Relaxed structures: F-43m LiZnN(110) on Pm-3m SrTiO3(110)

4 cells of LiZnN(110) on 3 of SrTiO3(110), with [1-10] along [1-11]; the film is strained by −1.7% and −1.7% in the plane and +1.1% along its normal. The learned potential PET-MAD placed the film on the substrate, for up to three pairs of terminations. DFT then relaxed up to 6 Å on each side of the interface, with the rest of the substrate held and the rest of the film rigid, and the same atoms of each slab alone.

The interface (52 Li, 52 N, 63 O, 21 Sr, 21 Ti and 52 Zn atoms), relaxed in r2SCAN+rVV10:
261
Lattice="3.902 5.5182 0 -7.804 5.5182 0 0 0 56" pbc="T T F"
O -5.85 4.438 7.272
O -1.948 4.438 7.272
O 1.954 4.438 7.272
O 0.002 2.602 8.178
O -3.9 8.12 8.178
O 0.002 8.12 8.178
Ti -1.95 3.034 8.301
Ti 1.952 3.034 8.301
Ti -1.95 8.552 8.301
Sr 0.002 0.075 8.354
Sr -3.901 5.593 8.354
Sr 0.001 5.593 8.354
O -5.852 6.721 9.591
O -1.95 6.721 9.591
O 1.952 6.721 9.591
O -1.952 3.964 9.851
O 1.951 3.964 9.851
O -1.952 9.482 9.851
Sr -3.901 2.793 11.124
Sr 0.001 2.793 11.124
O -3.902 5.501 11.086
O 0 5.502 11.086
Ti -5.851 5.583 11.078
Ti -1.949 5.583 11.078
Ti 1.953 5.583 11.078
Sr -3.901 8.312 11.124
O -3.902 11.02 11.086
O -1.951 1.38 12.471
O -5.853 4.139 12.471
O -1.951 4.139 12.471
O 1.951 4.139 12.471
O -5.853 6.898 12.471
O -1.951 6.898 12.471
Sr 0 0 13.85
O -3.902 2.759 13.85
Ti -1.951 2.759 13.85
O 0 2.759 13.85
Ti 1.951 2.759 13.85
Sr -3.902 5.518 13.85
Sr 0 5.518 13.85
O -3.902 8.277 13.85
Ti -1.951 8.277 13.85
O -1.951 1.38 15.23
O -5.853 4.139 15.23
O -1.951 4.139 15.23
O 1.951 4.139 15.23
O -5.853 6.898 15.23
O -1.951 6.898 15.23
O 0 0 16.609
Sr -3.902 2.759 16.609
Sr 0 2.759 16.609
Ti -5.853 5.518 16.609
O -3.902 5.518 16.609
Ti -1.951 5.518 16.609
O 0 5.518 16.609
Ti 1.951 5.518 16.609
Sr -3.902 8.277 16.609
O -1.951 1.38 17.989
O -5.853 4.139 17.989
O -1.951 4.139 17.989
O 1.951 4.139 17.989
O -5.853 6.898 17.989
O -1.951 6.898 17.989
Sr 0 0 19.369
O -3.902 2.759 19.369
Ti -1.951 2.759 19.369
O 0 2.759 19.369
Ti 1.951 2.759 19.369
Sr -3.902 5.518 19.369
Sr 0 5.518 19.369
O -3.902 8.277 19.369
Ti -1.951 8.277 19.369
O 1.975 4.21 20.61
O -1.968 1.421 20.716
O -5.855 4.164 20.751
O -1.968 4.151 20.777
O -1.981 6.906 20.79
O -5.803 6.965 20.857
O 0.021 0.149 22.093
Sr 0.017 2.751 22.12
Ti 1.987 5.407 22.067
O 0.003 5.495 22.09
Sr -3.893 8.221 22.086
Sr -0.027 8.266 22.052
O -3.918 5.434 22.213
Ti -1.942 5.52 22.152
Ti -5.866 5.568 22.22
O 2.092 4.03 23.233
O 1.877 6.832 23.461
O -2.261 9.527 23.459
O -1.86 4.173 23.606
O -1.937 6.858 23.606
O -5.74 6.731 23.796
Ti -1.994 2.572 24.739
O -3.881 2.835 24.724
Sr 0.02 5.482 24.678
O -0.052 2.631 24.781
Sr 3.774 5.35 24.889
Sr -3.732 5.532 24.857
Ti -1.874 8.493 24.937
Ti 1.685 2.567 25.371
O 1.778 4.277 25.729
O -3.502 7.879 25.728
O -5.651 4.492 25.984
O -1.922 1.476 26.2
Li 1.752 5.295 27.18
N -6.214 7.484 27.222
Li -4.471 3.965 27.324
Li -2.552 7.088 27.319
Li -0.461 1.422 27.417
N -2.472 4.771 27.368
Zn -2.57 2.759 27.62
Zn -6.294 5.503 27.613
N -0.563 7.525 27.613
Zn -4.499 8.572 27.588
N -4.246 10.481 27.746
Zn -0.758 5.608 27.802
Zn 0.592 2.864 29.075
Zn -3.372 5.505 29.125
N 0.526 4.871 29.225
N -3.429 7.605 29.212
N -1.396 2.113 29.253
N -5.291 4.828 29.271
Li -5.278 6.893 29.259
Li 0.545 6.892 29.32
Zn -1.457 8.255 29.254
Li -3.33 9.681 29.329
Li -1.435 4.057 29.351
Zn 2.55 5.556 29.351
Li -4.334 4.163 30.948
N -6.298 7.623 30.923
Li -0.398 1.472 30.95
Zn -2.404 2.765 31.021
Li 1.488 4.141 30.974
N -2.399 4.84 30.971
Zn -0.461 5.534 31.008
Zn -6.281 5.55 30.999
Li -2.432 6.886 30.96
N -0.45 7.594 31.006
Zn -4.35 8.292 30.984
N -4.332 10.365 31.042
N -1.416 2.086 32.714
Zn 0.54 2.773 32.715
Li -1.413 4.153 32.715
N -5.318 4.845 32.714
N 0.535 4.845 32.714
Zn -3.362 5.532 32.715
Zn 2.491 5.532 32.715
Li -5.315 6.912 32.715
Li 0.538 6.912 32.715
N -3.367 7.604 32.714
Zn -1.411 8.291 32.715
Li -3.364 9.671 32.715
Li -0.438 1.394 34.452
Zn -2.387 2.773 34.452
Li -4.34 4.153 34.452
Li 1.513 4.153 34.452
N -2.392 4.845 34.452
Zn -6.289 5.532 34.452
Zn -0.436 5.532 34.452
Li -2.389 6.912 34.452
N -6.294 7.604 34.452
N -0.441 7.604 34.452
Zn -4.338 8.291 34.452
N -4.343 10.363 34.452
N -1.416 2.086 36.189
Zn 0.54 2.773 36.189
Li -1.413 4.153 36.19
N -5.318 4.845 36.189
N 0.535 4.845 36.189
Zn -3.362 5.532 36.189
Zn 2.491 5.532 36.189
Li -5.315 6.912 36.19
Li 0.538 6.912 36.19
N -3.367 7.604 36.189
Zn -1.411 8.291 36.189
Li -3.364 9.671 36.19
Li -0.438 1.394 37.927
Zn -2.387 2.773 37.926
Li -4.34 4.153 37.927
Li 1.513 4.153 37.927
N -2.392 4.845 37.926
Zn -6.289 5.532 37.926
Zn -0.436 5.532 37.926
Li -2.389 6.912 37.927
N -6.294 7.604 37.926
N -0.441 7.604 37.926
Zn -4.338 8.291 37.926
N -4.343 10.363 37.926
N -1.416 2.086 39.663
Zn 0.54 2.773 39.664
Li -1.413 4.153 39.664
N -5.318 4.845 39.663
N 0.535 4.845 39.663
Zn -3.362 5.532 39.664
Zn 2.491 5.532 39.664
Li -5.315 6.912 39.664
Li 0.538 6.912 39.664
N -3.367 7.604 39.663
Zn -1.411 8.291 39.664
Li -3.364 9.671 39.664
Li -0.438 1.394 41.401
Zn -2.387 2.773 41.401
Li -4.34 4.153 41.401
Li 1.513 4.153 41.401
N -2.392 4.845 41.401
Zn -6.289 5.532 41.401
Zn -0.436 5.532 41.401
Li -2.389 6.912 41.401
N -6.294 7.604 41.401
N -0.441 7.604 41.401
Zn -4.338 8.291 41.401
N -4.343 10.363 41.401
N -1.416 2.086 43.138
Zn 0.54 2.773 43.138
Li -1.413 4.153 43.139
N -5.318 4.845 43.138
N 0.535 4.845 43.138
Zn -3.362 5.532 43.138
Zn 2.491 5.532 43.138
Li -5.315 6.912 43.139
Li 0.538 6.912 43.139
N -3.367 7.604 43.138
Zn -1.411 8.291 43.138
Li -3.364 9.671 43.139
Zn -2.404 2.786 44.831
Zn -6.306 5.545 44.831
Zn -0.453 5.545 44.831
Zn -4.355 8.304 44.831
Li -0.45 1.4 44.896
Li -4.352 4.16 44.896
Li 1.501 4.16 44.896
N -2.396 4.849 44.853
Li -2.401 6.919 44.896
N -6.298 7.608 44.853
N -0.445 7.608 44.853
N -4.347 10.367 44.853
Li -1.382 4.131 46.496
Li -5.284 6.89 46.496
Li 0.569 6.89 46.496
Li -3.333 9.649 46.496
N -1.413 2.083 46.608
N -5.315 4.843 46.608
N 0.538 4.843 46.608
N -3.364 7.602 46.608
Zn 0.551 2.763 46.689
Zn -3.351 5.522 46.689
Zn 2.502 5.522 46.689
Zn -1.4 8.281 46.689
Zn -2.537 2.879 48.098
Zn -6.439 5.638 48.098
Zn -0.586 5.638 48.098
Zn -4.488 8.397 48.098
N -2.369 4.828 48.299
N -6.271 7.587 48.299
N -0.418 7.587 48.299
N -4.32 10.346 48.299
Li -0.405 1.371 48.738
Li -4.307 4.13 48.738
Li 1.546 4.13 48.738
Li -2.356 6.889 48.738

The strained slab of F-43m LiZnN(110) alone (52 Li, 52 N and 52 Zn atoms), relaxed in r2SCAN+rVV10:
156
Lattice="3.902 5.5182 0 -7.804 5.5182 0 0 0 35.84" pbc="T T F"
Li -0.391 1.363 7.082
Li -4.295 4.122 7.087
Li 1.557 4.124 7.091
Li -2.345 6.881 7.088
N -2.36 4.823 7.539
N -6.262 7.582 7.538
N -0.409 7.582 7.538
N -4.311 10.341 7.538
Zn -2.528 2.872 7.755
Zn -6.431 5.631 7.755
Zn -0.578 5.632 7.754
Zn -4.48 8.391 7.753
N -1.406 2.079 9.242
Zn 0.553 2.762 9.15
N -5.307 4.837 9.242
N 0.546 4.837 9.241
Zn -3.349 5.522 9.151
Zn 2.505 5.523 9.15
N -3.356 7.597 9.241
Zn -1.398 8.281 9.15
Li -1.373 4.125 9.353
Li -5.275 6.884 9.353
Li 0.577 6.884 9.353
Li -3.325 9.643 9.353
Li -0.44 1.395 10.942
Li -4.342 4.154 10.941
Li 1.511 4.154 10.94
Li -2.391 6.914 10.941
Zn -2.399 2.78 11.027
N -2.387 4.841 10.994
Zn -6.301 5.539 11.027
Zn -0.447 5.539 11.027
N -6.289 7.601 10.993
N -0.436 7.6 10.993
Zn -4.35 8.299 11.027
N -4.338 10.36 10.993
N -1.407 2.079 12.714
Zn 0.549 2.766 12.715
Li -1.404 4.146 12.715
N -5.309 4.838 12.714
N 0.544 4.838 12.714
Zn -3.353 5.525 12.715
Zn 2.5 5.525 12.715
Li -5.306 6.905 12.715
Li 0.547 6.905 12.715
N -3.358 7.597 12.714
Zn -1.402 8.284 12.715
Li -3.355 9.664 12.715
Li -0.429 1.387 14.452
Zn -2.378 2.766 14.452
Li -4.331 4.146 14.452
Li 1.522 4.146 14.452
N -2.383 4.838 14.452
Zn -6.28 5.525 14.452
Zn -0.427 5.525 14.452
Li -2.38 6.905 14.452
N -6.285 7.597 14.452
N -0.432 7.597 14.452
Zn -4.329 8.284 14.452
N -4.334 10.356 14.452
N -1.407 2.079 16.189
Zn 0.549 2.766 16.189
Li -1.404 4.146 16.189
N -5.309 4.838 16.189
N 0.544 4.838 16.189
Zn -3.353 5.525 16.189
Zn 2.5 5.525 16.189
Li -5.306 6.905 16.189
Li 0.547 6.905 16.189
N -3.358 7.597 16.189
Zn -1.402 8.284 16.189
Li -3.355 9.664 16.189
Li -0.429 1.387 17.927
Zn -2.378 2.766 17.926
Li -4.331 4.146 17.927
Li 1.522 4.146 17.927
N -2.383 4.838 17.926
Zn -6.28 5.525 17.926
Zn -0.427 5.525 17.926
Li -2.38 6.905 17.927
N -6.285 7.597 17.926
N -0.432 7.597 17.926
Zn -4.329 8.284 17.926
N -4.334 10.356 17.926
N -1.407 2.079 19.664
Zn 0.549 2.766 19.664
Li -1.404 4.146 19.664
N -5.309 4.838 19.664
N 0.544 4.838 19.664
Zn -3.353 5.525 19.664
Zn 2.5 5.525 19.664
Li -5.306 6.905 19.664
Li 0.547 6.905 19.664
N -3.358 7.597 19.664
Zn -1.402 8.284 19.664
Li -3.355 9.664 19.664
Li -0.429 1.387 21.401
Zn -2.378 2.766 21.401
Li -4.331 4.146 21.401
Li 1.522 4.146 21.401
N -2.383 4.838 21.401
Zn -6.28 5.525 21.401
Zn -0.427 5.525 21.401
Li -2.38 6.905 21.401
N -6.285 7.597 21.401
N -0.432 7.597 21.401
Zn -4.329 8.284 21.401
N -4.334 10.356 21.401
N -1.407 2.079 23.138
Zn 0.549 2.766 23.138
Li -1.404 4.146 23.139
N -5.309 4.838 23.138
N 0.544 4.838 23.138
Zn -3.353 5.525 23.138
Zn 2.5 5.525 23.138
Li -5.306 6.905 23.139
Li 0.547 6.905 23.139
N -3.358 7.597 23.138
Zn -1.402 8.284 23.138
Li -3.355 9.664 23.139
Zn -2.395 2.779 24.831
Zn -6.297 5.538 24.831
Zn -0.444 5.538 24.831
Zn -4.346 8.297 24.831
Li -0.441 1.393 24.896
Li -4.343 4.152 24.896
Li 1.51 4.152 24.896
N -2.387 4.842 24.853
Li -2.392 6.912 24.896
N -6.289 7.601 24.853
N -0.436 7.601 24.853
N -4.338 10.36 24.853
Li -1.373 4.123 26.496
Li -5.275 6.883 26.496
Li 0.578 6.883 26.496
Li -3.324 9.642 26.496
N -1.404 2.076 26.608
N -5.306 4.835 26.608
N 0.547 4.835 26.608
N -3.355 7.594 26.608
Zn 0.56 2.756 26.689
Zn -3.342 5.515 26.689
Zn 2.511 5.515 26.689
Zn -1.391 8.274 26.689
Zn -2.528 2.871 28.098
Zn -6.43 5.631 28.098
Zn -0.578 5.631 28.098
Zn -4.479 8.39 28.098
N -2.36 4.821 28.299
N -6.262 7.58 28.299
N -0.409 7.58 28.299
N -4.311 10.339 28.299
Li -0.396 1.363 28.738
Li -4.298 4.122 28.738
Li 1.555 4.122 28.738
Li -2.347 6.881 28.738
